Relaxed point defects in Ir3La13O24 (R-3)

Each is one defect in a periodic cell, named by the atoms that it adds and removes. Nearby atoms may have rearranged, and its site needn't be the most stable one. Unless it was free, the lattice is the bulk crystal's, which may come from another functional.

One La vacancy (Ir6La25O48, charge -3), relaxed in r2SCAN:
79
Lattice="-5.1977 -9.0027 0 -10.3954 0 0 0 -6.0018 -13.7264" pbc="T T T"
La -3.338 -7.02 -13.668
La -4.138 -11.397 -13.596
La -8.107 -8.579 -13.64
O -9.68 -13.743 -13.113
O -9.211 -10.593 -12.957
O -12.259 -11.854 -12.929
O -5.837 -13.115 -12.694
O -1.15 -7.103 -12.609
O -8.583 -6.281 -12.647
Ir -10.382 -12.048 -12.045
O -3.765 -7.393 -11.353
O -4.437 -11.091 -11.266
O -7.386 -8.609 -11.317
O -11.552 -13.6 -11.08
O -8.455 -12.359 -11.103
O -11.04 -10.342 -10.95
La -11.888 -7.975 -10.578
La -6.047 -12.764 -10.427
La -7.967 -6.438 -10.404
La -5.184 -9.037 -10.345
La -12.796 -11.653 -10.205
La -8.8 -10.165 -10.212
La -4.294 -5.367 -10.215
O -9.708 -7.804 -9.414
O -1.866 -5.802 -9.426
O -9.214 -4.559 -9.42
O -6.576 -10.728 -9.281
O -13.428 -9.402 -9.301
O -5.925 -6.994 -9.281
Ir -10.398 -6.04 -8.443
O -12.234 -11.685 -7.876
O -9.148 -10.597 -7.876
O -4.562 -4.784 -7.907
O -8.556 -6.285 -7.454
O -11.523 -7.462 -7.391
O -0.698 -4.321 -7.441
La -6.884 -11.087 -6.963
La -12.961 -9.439 -7.008
La -6.143 -6.515 -6.985
Ir -5.184 -3.016 -6.859
La -9.448 -8.509 -6.759
La -8.725 -3.958 -6.769
La -2.635 -5.596 -6.739
O -4.066 -7.566 -6.354
O -14.917 -10.718 -6.319
O -7.027 -8.741 -6.331
O -11.015 -10.25 -5.835
O -6.413 -4.432 -5.849
O -3.341 -3.364 -5.814
Ir -5.204 -8.995 -5.323
O -9.646 -8.062 -4.458
O -8.977 -4.359 -4.504
O -13.715 -9.266 -4.369
O -2.227 -5.68 -4.429
O -6.418 -10.441 -4.341
O -5.898 -7.226 -4.348
La -6.776 -4.855 -3.551
La -11.28 -9.719 -3.537
La -2.798 -3.414 -3.459
La -10.431 -5.961 -3.391
La -7.628 -8.56 -3.323
La -3.664 -7.149 -3.276
La -9.6 -2.284 -3.304
O -4.547 -4.782 -2.57
O -11.151 -3.899 -2.649
O -7.186 -2.711 -2.613
O -4.032 -1.464 -2.555
O -11.795 -7.712 -2.421
O -8.245 -6.34 -2.433
Ir -5.3 -2.975 -1.62
O -9.619 -1.357 -1.234
O -6.99 -8.561 -1.096
O -14.274 -7.451 -1.019
O -6.403 -4.382 -0.581
O -3.571 -3.227 -0.568
O -5.967 -1.333 -0.558
La -12.038 -8.082 -0.068
La -7.79 -6.362 -0.077
Ir -5.156 -8.842 -0.02

One La vacancy (Ir6La25O48, charge -2, atomic moments summing to 0.9 μB), loosely relaxed in r2SCAN:
79
Lattice="-5.1977 -9.0027 0 -10.3954 0 0 0 -6.0018 -13.7264" pbc="T T T"
La -3.393 -7.01 -13.676
La -4.12 -11.377 -13.596
La -8.079 -8.61 -13.632
O -9.679 -13.744 -13.129
O -9.204 -10.597 -12.973
O -12.258 -11.856 -12.94
O -5.778 -13.182 -12.72
O -8.604 -6.299 -12.658
O -1.097 -7.045 -12.621
Ir -10.378 -12.049 -12.06
O -3.735 -7.387 -11.361
O -4.443 -11.097 -11.277
O -7.378 -8.612 -11.336
O -11.55 -13.602 -11.098
O -8.444 -12.364 -11.126
O -11.032 -10.342 -10.962
La -11.893 -7.986 -10.537
La -6.04 -12.758 -10.415
La -5.178 -9.033 -10.352
La -7.959 -6.448 -10.391
La -12.787 -11.652 -10.204
La -8.796 -10.168 -10.21
La -4.292 -5.362 -10.204
O -9.705 -7.809 -9.425
O -1.859 -5.804 -9.444
O -9.208 -4.562 -9.432
O -6.567 -10.728 -9.287
O -13.419 -9.398 -9.309
O -5.918 -6.995 -9.286
Ir -10.395 -6.043 -8.457
O -12.235 -11.687 -7.879
O -9.147 -10.595 -7.879
O -4.555 -4.781 -7.906
O -8.551 -6.288 -7.47
O -0.696 -4.32 -7.464
O -11.526 -7.47 -7.418
La -6.882 -11.08 -6.962
La -12.969 -9.446 -7.002
La -6.135 -6.517 -6.984
Ir -5.183 -3.013 -6.86
La -9.448 -8.508 -6.757
La -8.722 -3.962 -6.772
La -2.629 -5.597 -6.739
O -14.914 -10.726 -6.285
O -7.027 -8.738 -6.317
O -4.061 -7.566 -6.335
O -11.021 -10.248 -5.832
O -6.411 -4.433 -5.849
O -3.338 -3.359 -5.817
Ir -5.206 -8.993 -5.307
O -9.659 -8.048 -4.452
O -8.981 -4.361 -4.499
O -2.229 -5.672 -4.424
O -6.421 -10.438 -4.33
O -13.719 -9.264 -4.348
O -5.902 -7.222 -4.34
La -6.777 -4.848 -3.557
La -11.283 -9.706 -3.537
La -2.802 -3.403 -3.468
La -10.438 -5.953 -3.367
La -7.64 -8.56 -3.339
La -3.665 -7.132 -3.294
La -9.604 -2.305 -3.341
O -4.547 -4.775 -2.558
O -11.149 -3.879 -2.649
O -7.197 -2.703 -2.596
O -4.047 -1.463 -2.545
O -11.83 -7.701 -2.402
O -8.239 -6.347 -2.423
Ir -5.306 -2.974 -1.609
O -9.672 -1.3 -1.212
O -6.976 -8.585 -1.088
O -14.355 -7.492 -0.994
O -6.401 -4.389 -0.565
O -3.581 -3.214 -0.548
O -5.972 -1.328 -0.546
La -12.034 -8.082 -0.061
La -7.784 -6.362 -0.082
Ir -5.166 -8.878 -0.02

One Ir vacancy (Ir5La26O48, charge -3), loosely relaxed in r2SCAN:
79
Lattice="-5.1977 -9.0027 0 -10.3954 0 0 0 -6.0018 -13.7264" pbc="T T T"
Ir -10.394 -6.001 -13.691
La -4.252 -11.495 -13.594
La -7.822 -8.575 -13.6
La -3.511 -6.941 -13.596
O -9.717 -13.726 -13.227
O -12.224 -11.727 -13.225
O -9.24 -10.556 -13.225
O -5.791 -13.249 -12.625
O -1.219 -7.397 -12.627
O -8.574 -6.36 -12.632
Ir -10.394 -12.003 -12.226
O -11.602 -13.459 -11.254
O -8.53 -12.323 -11.255
O -4.429 -11.02 -11.323
O -11.049 -10.229 -11.255
O -7.326 -8.656 -11.33
O -3.837 -7.33 -11.328
La -5.197 -9.001 -10.288
La -5.986 -12.795 -10.224
La -12.778 -11.566 -10.202
La -8.822 -10.156 -10.205
La -11.916 -7.788 -10.228
La -8.086 -6.422 -10.244
La -4.381 -5.288 -10.204
O -9.622 -8.008 -9.547
O -2.121 -5.663 -9.546
O -9.038 -4.332 -9.543
O -6.59 -10.713 -9.274
O -13.411 -9.355 -9.275
O -5.989 -6.934 -9.276
O -12.267 -11.714 -7.894
O -9.209 -10.525 -7.898
O -4.51 -4.767 -7.897
O -11.664 -7.641 -7.412
O -8.35 -6.28 -7.383
O -0.784 -4.079 -7.414
Ir -10.393 -12.002 -6.873
La -6.951 -11.001 -6.925
La -12.982 -9.52 -6.924
La -9.507 -8.305 -6.923
La -6.057 -6.478 -6.925
La -2.437 -5.615 -6.93
La -8.842 -4.081 -6.923
O -14.972 -10.718 -6.201
O -6.993 -8.681 -6.201
O -4.023 -7.604 -6.204
O -11 -10.27 -5.807
O -6.389 -4.388 -5.806
O -3.392 -3.341 -5.811
Ir -5.197 -9.001 -5.197
O -9.648 -8.023 -4.466
O -12.516 -5.636 -4.472
O -9.019 -4.343 -4.467
O -6.421 -10.49 -4.24
O -13.691 -9.319 -4.243
O -5.873 -7.197 -4.242
La -11.225 -9.701 -3.579
La -6.771 -4.867 -3.58
La -2.79 -3.427 -3.582
La -10.393 -6.001 -3.397
La -7.631 -8.569 -3.347
La -3.603 -7.111 -3.35
La -9.553 -2.326 -3.348
O -4.505 -4.773 -2.574
O -7.076 -2.71 -2.571
O -4.006 -1.516 -2.574
O -11.803 -7.703 -2.408
O -8.211 -6.368 -2.408
O -11.168 -3.928 -2.41
Ir -5.195 -3.001 -1.594
O -7.038 -8.658 -1.026
O -14.374 -7.58 -1.029
O -9.772 -1.769 -1.027
O -6.324 -4.442 -0.57
O -3.383 -3.259 -0.571
O -5.878 -1.3 -0.571
La -12.111 -8.086 -0.066
La -7.726 -6.448 -0.061
La -11.342 -3.468 -0.063

One interstitial O atom (Ir6La26O49, charge -2), loosely relaxed in r2SCAN:
81
Lattice="-5.1977 -9.0027 0 -10.3954 0 0 0 -6.0018 -13.7264" pbc="T T T"
Ir -10.392 -6.001 -13.717
La -4.32 -11.189 -13.519
La -7.528 -8.668 -13.52
La -3.741 -7.152 -13.518
O -9.768 -13.74 -13.168
O -12.211 -11.674 -13.166
O -9.203 -10.594 -13.168
O -5.834 -13.226 -12.687
O -1.215 -7.443 -12.685
O -8.531 -6.337 -12.69
O -5.192 -9.004 -12.648
Ir -10.394 -12.003 -12.16
O -11.605 -13.48 -11.187
O -8.51 -12.316 -11.188
O -4.357 -11.232 -11.171
O -11.065 -10.215 -11.187
O -7.546 -8.613 -11.172
O -3.685 -7.163 -11.171
La -6.021 -12.75 -10.406
La -5.196 -9.002 -10.419
La -11.931 -7.837 -10.405
La -8.034 -6.412 -10.407
La -12.747 -11.592 -10.143
La -8.858 -10.171 -10.144
La -4.375 -5.251 -10.144
O -6.619 -10.751 -9.302
O -13.362 -9.361 -9.305
O -9.715 -7.769 -9.337
O -6.004 -6.893 -9.304
O -1.867 -5.704 -9.336
O -9.204 -4.529 -9.338
Ir -10.393 -6.002 -8.368
O -12.235 -11.648 -7.862
O -9.164 -10.588 -7.864
O -4.585 -4.775 -7.863
O -11.535 -7.445 -7.366
O -8.573 -6.27 -7.366
O -0.676 -4.29 -7.365
La -6.852 -11.063 -6.984
La -12.976 -9.406 -6.985
La -6.154 -6.535 -6.986
Ir -5.196 -3.001 -6.852
La -9.44 -8.507 -6.731
La -2.641 -5.573 -6.732
La -8.702 -3.927 -6.731
O -14.891 -10.701 -6.281
O -7.016 -8.758 -6.281
O -4.074 -7.546 -6.28
O -11.031 -10.221 -5.855
O -6.418 -4.444 -5.855
O -3.333 -3.336 -5.857
Ir -5.195 -9.002 -5.262
O -9.64 -8.053 -4.439
O -2.152 -5.626 -4.439
O -8.993 -4.326 -4.441
O -6.344 -10.496 -4.282
O -13.723 -9.252 -4.283
O -5.914 -7.259 -4.282
La -11.281 -9.643 -3.557
La -6.793 -4.944 -3.558
La -2.713 -3.407 -3.559
La -10.392 -6.001 -3.428
La -7.632 -8.651 -3.265
La -3.67 -7.071 -3.265
La -9.48 -2.29 -3.267
O -4.497 -4.763 -2.754
O -7.072 -2.723 -2.75
O -4.02 -1.513 -2.753
O -11.857 -7.621 -2.429
O -8.254 -6.46 -2.429
O -11.067 -3.921 -2.431
Ir -5.196 -3.001 -1.835
O -7.091 -8.758 -0.987
O -14.429 -7.484 -0.987
O -9.658 -1.767 -0.987
O -6.377 -4.536 -0.92
O -3.275 -3.258 -0.924
O -5.933 -1.21 -0.919
La -12.172 -7.993 -0.122
La -7.776 -6.548 -0.12
La -11.23 -3.46 -0.123

One interstitial O atom (Ir6La26O49, charge -3, atomic moments summing to 1 μB), loosely relaxed in r2SCAN:
81
Lattice="-5.1977 -9.0027 0 -10.3954 0 0 0 -6.0018 -13.7264" pbc="T T T"
Ir -15.57 -14.986 -13.715
La -4.271 -11.125 -13.566
La -7.537 -8.662 -13.556
La -3.701 -7.206 -13.571
O -9.751 -13.748 -13.155
O -12.16 -11.7 -13.142
O -9.128 -10.632 -13.1
O -5.823 -13.218 -12.683
O -5.188 -9.008 -12.69
O -8.526 -6.318 -12.677
O -1.158 -7.408 -12.649
Ir -10.361 -12.027 -12.125
O -11.591 -13.498 -11.167
O -4.342 -11.218 -11.189
O -11.042 -10.226 -11.161
O -7.527 -8.606 -11.185
O -3.678 -7.189 -11.19
O -8.478 -12.344 -11.149
La -6.011 -12.745 -10.418
La -5.184 -9.005 -10.445
La -11.926 -7.847 -10.407
La -8.023 -6.414 -10.409
La -12.741 -11.594 -10.157
La -8.834 -10.174 -10.158
La -4.354 -5.276 -10.151
O -6.605 -10.743 -9.301
O -13.367 -9.369 -9.299
O -9.71 -7.767 -9.337
O -5.993 -6.905 -9.3
O -1.868 -5.707 -9.347
O -9.201 -4.532 -9.342
Ir -10.4 -6.001 -8.373
O -12.237 -11.647 -7.866
O -9.166 -10.588 -7.866
O -4.585 -4.773 -7.86
O -11.548 -7.44 -7.37
O -8.58 -6.269 -7.372
O -0.692 -4.288 -7.376
La -6.877 -11.067 -6.969
La -12.99 -9.405 -6.98
La -6.168 -6.519 -6.979
Ir -5.202 -2.998 -6.845
La -9.457 -8.504 -6.733
La -2.648 -5.564 -6.716
La -8.719 -3.928 -6.739
O -14.911 -10.701 -6.297
O -7.038 -8.741 -6.324
O -4.087 -7.538 -6.303
O -11.045 -10.222 -5.856
O -6.429 -4.426 -5.848
O -3.349 -3.339 -5.821
Ir -5.223 -8.988 -5.296
O -9.043 -4.373 -4.492
O -9.653 -8.074 -4.445
O -2.181 -5.63 -4.43
O -6.418 -10.471 -4.341
O -13.757 -9.234 -4.312
O -5.931 -7.248 -4.309
La -11.313 -9.697 -3.529
La -6.817 -4.882 -3.533
La -2.724 -3.406 -3.483
La -10.412 -6.017 -3.439
La -7.646 -8.636 -3.271
La -3.697 -7.082 -3.254
La -9.557 -2.278 -3.303
O -7.338 -2.678 -2.863
O -4.468 -4.788 -2.674
O -3.989 -1.495 -2.675
O -11.874 -7.644 -2.44
O -8.27 -6.449 -2.435
O -11.056 -3.954 -2.43
Ir -5.236 -2.999 -1.852
O -7.063 -8.755 -1.005
O -14.412 -7.463 -0.982
O -9.649 -1.734 -0.997
O -6.429 -4.536 -0.943
O -5.982 -1.196 -0.938
O -2.967 -3.279 -0.729
La -12.159 -7.996 -0.126
La -7.752 -6.559 -0.126
La -11.149 -3.458 -0.082

One interstitial La atom (Ir6La27O48, charge +3), loosely relaxed in r2SCAN:
81
Lattice="-5.1977 -9.0027 0 -10.3954 0 0 0 -6.0018 -13.7264" pbc="T T T"
O -9.652 -13.681 -13.21
O -12.219 -11.809 -13.209
O -9.312 -10.518 -13.206
O -5.829 -13.258 -12.735
O -1.195 -7.421 -12.733
O -8.566 -6.327 -12.734
Ir -10.393 -12.003 -12.189
La -5.193 -9.004 -11.949
O -4.425 -11.115 -11.381
O -7.408 -8.616 -11.379
O -3.756 -7.281 -11.378
O -11.553 -13.505 -11.218
O -8.512 -12.259 -11.221
O -11.114 -10.248 -11.218
La -6.058 -12.719 -10.442
La -11.943 -7.892 -10.439
La -7.984 -6.393 -10.443
La -12.802 -11.607 -10.217
La -8.847 -10.118 -10.217
La -4.332 -5.285 -10.215
O -9.673 -7.757 -9.442
O -1.878 -5.747 -9.44
O -9.233 -4.498 -9.439
O -6.638 -10.725 -9.279
O -13.38 -9.392 -9.277
O -5.968 -6.888 -9.277
La -5.2 -9 -8.717
Ir -10.393 -6.002 -8.469
O -12.223 -11.68 -7.924
O -9.199 -10.584 -7.925
O -4.563 -4.747 -7.924
O -11.473 -7.487 -7.451
O -8.568 -6.195 -7.449
O -0.742 -4.326 -7.448
Ir -10.394 -12.003 -6.876
La -7.088 -11.229 -6.933
La -12.719 -9.527 -6.932
La -6.179 -6.251 -6.932
La -9.343 -8.433 -6.812
La -2.626 -5.698 -6.811
La -8.817 -3.877 -6.808
O -4.603 -10.575 -6.731
O -6.855 -8.73 -6.73
O -4.131 -7.7 -6.724
O -10.834 -10.271 -5.768
O -6.475 -4.247 -5.765
O -3.477 -3.484 -5.768
Ir -5.196 -9.003 -5.517
O -6.438 -10.467 -4.511
O -13.705 -9.353 -4.512
O -9.523 -8.051 -4.478
O -5.84 -7.195 -4.51
O -2.211 -5.729 -4.475
O -9.056 -4.226 -4.477
La -11.117 -9.759 -3.544
La -10.396 -6.003 -3.465
La -6.777 -4.743 -3.54
La -2.896 -3.492 -3.542
La -7.503 -8.513 -3.392
La -3.616 -7.257 -3.393
La -9.666 -2.246 -3.39
O -11.734 -7.782 -2.458
O -8.181 -6.273 -2.463
O -11.269 -3.95 -2.459
O -4.555 -4.808 -2.422
O -7.08 -2.649 -2.421
O -3.954 -1.54 -2.421
Ir -5.196 -3.001 -1.414
O -6.914 -8.519 -1.168
O -14.313 -7.759 -1.169
O -9.956 -1.732 -1.167
O -6.263 -4.306 -0.21
O -3.535 -3.273 -0.205
O -5.791 -1.427 -0.202
Ir -5.197 -9.003 -0.057
La -11.972 -8.123 -0.125
La -7.772 -6.309 -0.128
La -11.44 -3.573 -0.124
La -4.211 -5.758 -0.002
La -8.073 -2.474 -0.005
La -3.302 -0.77 -0.002

O in place of one La atom (Ir6La25O49, charge -1), loosely relaxed in r2SCAN:
80
Lattice="-5.1977 -9.0027 0 -10.3954 0 0 0 -6.0018 -13.7264" pbc="T T T"
La -7.837 -8.59 -13.661
La -4.227 -11.398 -13.637
La -3.552 -6.95 -13.636
O -9.717 -13.703 -13.253
O -12.285 -11.742 -13.295
O -9.263 -10.556 -13.265
O -1.196 -7.471 -12.819
O -8.63 -6.384 -12.759
O -5.7 -13.623 -12.641
Ir -10.463 -11.975 -12.255
O -4.272 -10.743 -11.512
O -7.387 -8.579 -11.394
O -3.739 -7.159 -11.333
O -0.781 -4.982 -11.307
O -11.617 -13.422 -11.226
O -8.689 -12.202 -11.241
O -11.106 -10.246 -11.233
La -11.912 -7.658 -10.439
La -8.073 -6.289 -10.389
La -5.211 -8.931 -10.335
La -12.913 -11.523 -10.218
La -8.777 -10.096 -10.2
La -4.26 -5.169 -10.161
O -9.7 -7.737 -9.366
O -13.39 -9.281 -9.279
O -5.993 -6.801 -9.328
O -9.069 -4.511 -9.185
O -6.686 -10.174 -9.074
O -1.963 -5.796 -9.109
Ir -10.383 -5.997 -8.291
O -12.152 -11.611 -7.913
O -9.234 -10.689 -7.915
O -4.609 -4.718 -7.87
O -11.479 -7.472 -7.252
O -8.551 -6.312 -7.31
La -6.8 -11.104 -7.06
O -11.018 -4.378 -7.123
La -12.949 -9.387 -6.998
La -6.159 -6.545 -7.01
Ir -5.2 -3.005 -6.859
La -9.398 -8.537 -6.763
La -8.661 -3.937 -6.801
La -2.64 -5.595 -6.744
O -4.084 -7.57 -6.271
O -14.884 -10.711 -6.248
O -7.023 -8.763 -6.204
O -10.997 -10.281 -5.829
O -6.356 -4.404 -5.819
O -3.409 -3.319 -5.846
Ir -5.2 -9.011 -5.246
O -9.626 -8.097 -4.423
O -2.202 -5.631 -4.384
O -8.936 -4.365 -4.423
O -6.384 -10.5 -4.281
O -13.689 -9.28 -4.3
O -5.901 -7.235 -4.277
La -11.259 -9.706 -3.559
La -2.778 -3.409 -3.577
La -10.398 -6.014 -3.463
La -6.771 -4.925 -3.519
La -9.525 -2.327 -3.408
La -7.614 -8.603 -3.32
La -3.647 -7.13 -3.308
O -4.507 -4.763 -2.591
O -7.081 -2.723 -2.594
O -4.025 -1.518 -2.585
O -11.14 -3.937 -2.479
O -11.821 -7.702 -2.424
O -8.243 -6.397 -2.339
Ir -5.208 -3.003 -1.624
O -9.782 -1.728 -1.142
O -7.006 -8.678 -1.02
O -14.426 -7.596 -1.015
O -3.368 -3.254 -0.662
O -6.362 -4.469 -0.628
O -5.896 -1.296 -0.611
La -12.08 -8.06 -0.11
La -11.36 -3.556 -0.149
Ir -10.389 -0.083 -0.056
La -7.788 -6.41 -0.011

O in place of one La atom (Ir6La25O49, charge -3), loosely relaxed in r2SCAN:
80
Lattice="-5.1977 -9.0027 0 -10.3954 0 0 0 -6.0018 -13.7264" pbc="T T T"
La -8.096 -8.608 -13.654
La -3.252 -7.129 -13.652
La -4.05 -11.355 -13.599
O -9.652 -13.754 -13.163
O -12.221 -11.895 -12.912
O -9.171 -10.617 -12.932
O -5.72 -13.011 -12.811
O -12.015 -8.483 -12.779
O -8.556 -6.269 -12.671
O -0.978 -6.634 -12.5
Ir -10.34 -12.098 -12.042
O -7.366 -8.628 -11.365
O -4.407 -11.096 -11.281
O -3.794 -7.374 -11.321
O -11.521 -13.648 -11.093
O -8.4 -12.412 -11.138
O -10.976 -10.472 -10.832
La -11.905 -8.094 -10.574
La -6.021 -12.804 -10.486
La -7.944 -6.475 -10.404
La -5.172 -9.052 -10.348
La -12.785 -11.713 -10.197
La -8.759 -10.204 -10.219
La -4.269 -5.394 -10.2
O -9.685 -7.835 -9.433
O -1.843 -5.815 -9.446
O -9.208 -4.593 -9.444
O -6.546 -10.789 -9.304
O -13.444 -9.459 -9.283
O -5.93 -7.034 -9.262
Ir -10.389 -6.072 -8.463
O -12.236 -11.717 -7.87
O -9.128 -10.631 -7.886
O -4.558 -4.812 -7.896
O -8.539 -6.31 -7.473
O -0.689 -4.347 -7.462
O -11.52 -7.493 -7.408
La -6.875 -11.112 -6.977
La -12.967 -9.473 -7.002
La -6.137 -6.535 -6.975
Ir -5.181 -3.038 -6.866
La -9.44 -8.535 -6.781
La -2.621 -5.624 -6.758
La -8.726 -3.986 -6.778
O -14.915 -10.752 -6.293
O -7.023 -8.769 -6.345
O -4.057 -7.587 -6.337
O -11.012 -10.267 -5.851
O -6.417 -4.446 -5.852
O -3.329 -3.383 -5.839
Ir -5.212 -9.017 -5.323
O -9.657 -8.056 -4.487
O -9.002 -4.374 -4.52
O -13.732 -9.283 -4.358
O -5.917 -7.252 -4.356
O -2.235 -5.693 -4.447
O -6.431 -10.455 -4.346
La -11.298 -9.709 -3.555
La -6.801 -4.87 -3.566
La -2.811 -3.415 -3.496
La -10.448 -5.972 -3.406
La -7.657 -8.585 -3.339
La -3.677 -7.144 -3.315
La -9.619 -2.314 -3.337
O -11.16 -3.901 -2.66
O -7.248 -2.704 -2.671
O -4.567 -4.792 -2.644
O -4.05 -1.474 -2.607
O -11.817 -7.701 -2.435
O -8.269 -6.374 -2.45
Ir -5.349 -2.985 -1.705
O -9.66 -1.262 -1.219
O -6.898 -8.56 -1.125
O -14.275 -7.448 -1.024
O -6.444 -4.378 -0.657
O -3.656 -3.253 -0.68
O -6.01 -1.362 -0.622
La -11.972 -8.113 -0.09
La -7.773 -6.375 -0.117
Ir -5.095 -8.791 -0.049

La in place of one O atom (Ir6La27O47, charge +1), loosely relaxed in r2SCAN:
80
Lattice="-5.1977 -9.0027 0 -10.3954 0 0 0 -6.0018 -13.7264" pbc="T T T"
La -4.204 -11.361 -13.656
La -11.379 -9.211 -13.704
La -7.69 -8.744 -13.675
Ir -10.355 -5.996 -13.695
La -12.289 -14.177 -13.596
La -7.512 -12.83 -13.569
O -9.834 -13.582 -13.368
O -12.133 -11.64 -13.343
O -1.311 -7.186 -12.624
O -5.523 -13.314 -12.494
O -8.69 -6.509 -12.549
Ir -10.277 -11.799 -12.335
O -8.461 -12.299 -11.293
O -4.319 -11.016 -11.307
O -10.962 -10.04 -11.336
O -7.336 -8.78 -11.303
O -3.882 -7.181 -11.337
O -11.914 -13.747 -11.09
La -11.967 -7.689 -10.377
La -5.876 -12.729 -10.27
La -12.637 -11.525 -10.303
La -8.101 -6.503 -10.311
La -8.773 -10.23 -10.175
La -5.158 -8.974 -10.246
La -4.575 -5.226 -10.241
O -13.312 -9.245 -9.308
O -6.478 -10.752 -9.211
O -9.817 -7.812 -9.188
O -6.05 -6.988 -9.21
O -1.848 -5.621 -9.212
O -9.143 -4.524 -9.186
Ir -10.382 -5.971 -8.168
O -12.046 -11.538 -8.064
O -9.067 -10.78 -7.963
O -4.715 -4.749 -7.977
La -12.897 -9.293 -6.96
O -11.452 -7.266 -6.972
O -10.947 -4.381 -6.975
La -6.753 -11.096 -6.866
La -6.19 -6.514 -6.874
O -8.721 -6.232 -6.945
Ir -5.171 -3.008 -6.865
La -9.402 -8.726 -6.85
La -2.815 -5.443 -6.782
La -8.444 -3.733 -6.801
O -14.798 -10.623 -6.36
O -6.984 -8.76 -6.262
O -4.047 -7.502 -6.338
O -11.021 -10.283 -5.833
O -6.364 -4.388 -5.755
O -3.371 -3.295 -5.748
Ir -5.115 -8.964 -5.296
La -10.308 -5.969 -4.861
O -9.669 -8.149 -4.643
O -8.911 -4.126 -4.478
O -2.191 -5.573 -4.441
O -6.263 -10.509 -4.348
O -13.64 -9.216 -4.318
O -5.763 -7.171 -4.325
La -11.133 -9.695 -3.493
La -7.567 -8.562 -3.483
La -6.817 -4.865 -3.37
La -2.81 -3.342 -3.437
La -3.568 -7.08 -3.274
La -9.486 -2.215 -3.272
O -8.503 -6.449 -2.828
O -3.767 -1.228 -2.782
O -7.038 -2.68 -2.486
O -4.515 -4.789 -2.388
O -11.703 -7.622 -2.319
O -11.111 -3.897 -2.316
La -10.305 -5.97 -1.575
Ir -5.194 -2.985 -1.452
O -6.925 -8.713 -1.146
O -14.34 -7.55 -0.973
O -9.724 -1.773 -0.964
O -7.477 -4.887 -0.76
O -3.289 -3.172 -0.573
O -5.936 -1.227 -0.559
La -3.646 -0.902 -0.022

La in place of one O atom (Ir6La27O47, charge +3), loosely relaxed in r2SCAN:
80
Lattice="-5.1977 -9.0027 0 -10.3954 0 0 0 -6.0018 -13.7264" pbc="T T T"
La -3.505 -6.929 -13.651
La -7.81 -8.626 -13.647
O -12.236 -11.784 -13.167
O -9.716 -13.72 -13.066
O -9.276 -10.618 -13.109
O -1.237 -7.455 -12.773
O -8.532 -6.469 -12.759
O -5.974 -13.345 -12.661
Ir -10.451 -12.022 -12.096
La -14.508 -13.753 -11.602
O -7.272 -8.675 -11.288
O -3.789 -7.354 -11.338
O -11.101 -10.189 -11.213
O -11.727 -13.541 -11.115
O -4.36 -11.401 -11.145
O -8.62 -12.269 -11.042
La -11.939 -7.816 -10.462
La -5.056 -9.116 -10.334
La -4.363 -5.359 -10.169
La -6.459 -12.516 -10.103
La -8.916 -10.041 -10.142
La -7.65 -6.743 -10.102
La -12.564 -11.457 -10
O -9.687 -7.771 -9.487
O -1.923 -5.703 -9.465
O -13.328 -9.359 -9.295
O -6.664 -10.501 -9.192
O -5.722 -7.163 -9.132
Ir -10.281 -5.846 -8.789
O -9.228 -10.532 -7.903
O -4.553 -4.781 -7.911
O -12.272 -11.683 -7.793
O -8.429 -6.097 -7.806
O -0.6 -4.137 -7.773
O -11.605 -7.514 -7.18
Ir -10.385 -11.996 -6.859
La -6.914 -10.937 -6.867
La -12.997 -9.377 -6.885
La -9.516 -8.391 -6.783
La -6.058 -6.463 -6.835
La -2.524 -5.586 -6.789
La -8.75 -3.928 -6.678
O -14.944 -10.711 -6.189
O -7.054 -8.652 -6.178
O -4.033 -7.497 -6.15
O -10.991 -10.237 -5.856
O -3.332 -3.324 -5.864
O -6.408 -4.375 -5.771
Ir -5.21 -8.969 -5.214
O -9.653 -8.04 -4.462
O -2.184 -5.596 -4.447
O -8.998 -4.337 -4.444
O -6.41 -10.47 -4.286
O -13.722 -9.283 -4.268
O -5.889 -7.189 -4.251
La -11.244 -9.722 -3.611
La -2.802 -3.387 -3.579
La -6.765 -4.869 -3.51
La -7.641 -8.577 -3.36
La -10.424 -6.002 -3.443
La -3.624 -7.104 -3.34
La -9.561 -2.289 -3.337
O -4.043 -1.501 -2.562
O -4.493 -4.766 -2.531
O -7.083 -2.7 -2.531
O -11.823 -7.698 -2.45
O -8.26 -6.378 -2.399
O -11.165 -3.922 -2.442
Ir -5.207 -2.977 -1.591
O -6.988 -8.679 -1.063
O -9.785 -1.757 -1.044
O -14.364 -7.527 -0.862
O -6.346 -4.455 -0.586
O -3.35 -3.226 -0.615
O -5.881 -1.297 -0.577
La -11.967 -8.092 -0.215
La -7.812 -6.418 -0.139
La -4.213 -5.328 -0.052
La -11.325 -3.546 -0.15
Ir -0.034 -0.06 -0.045
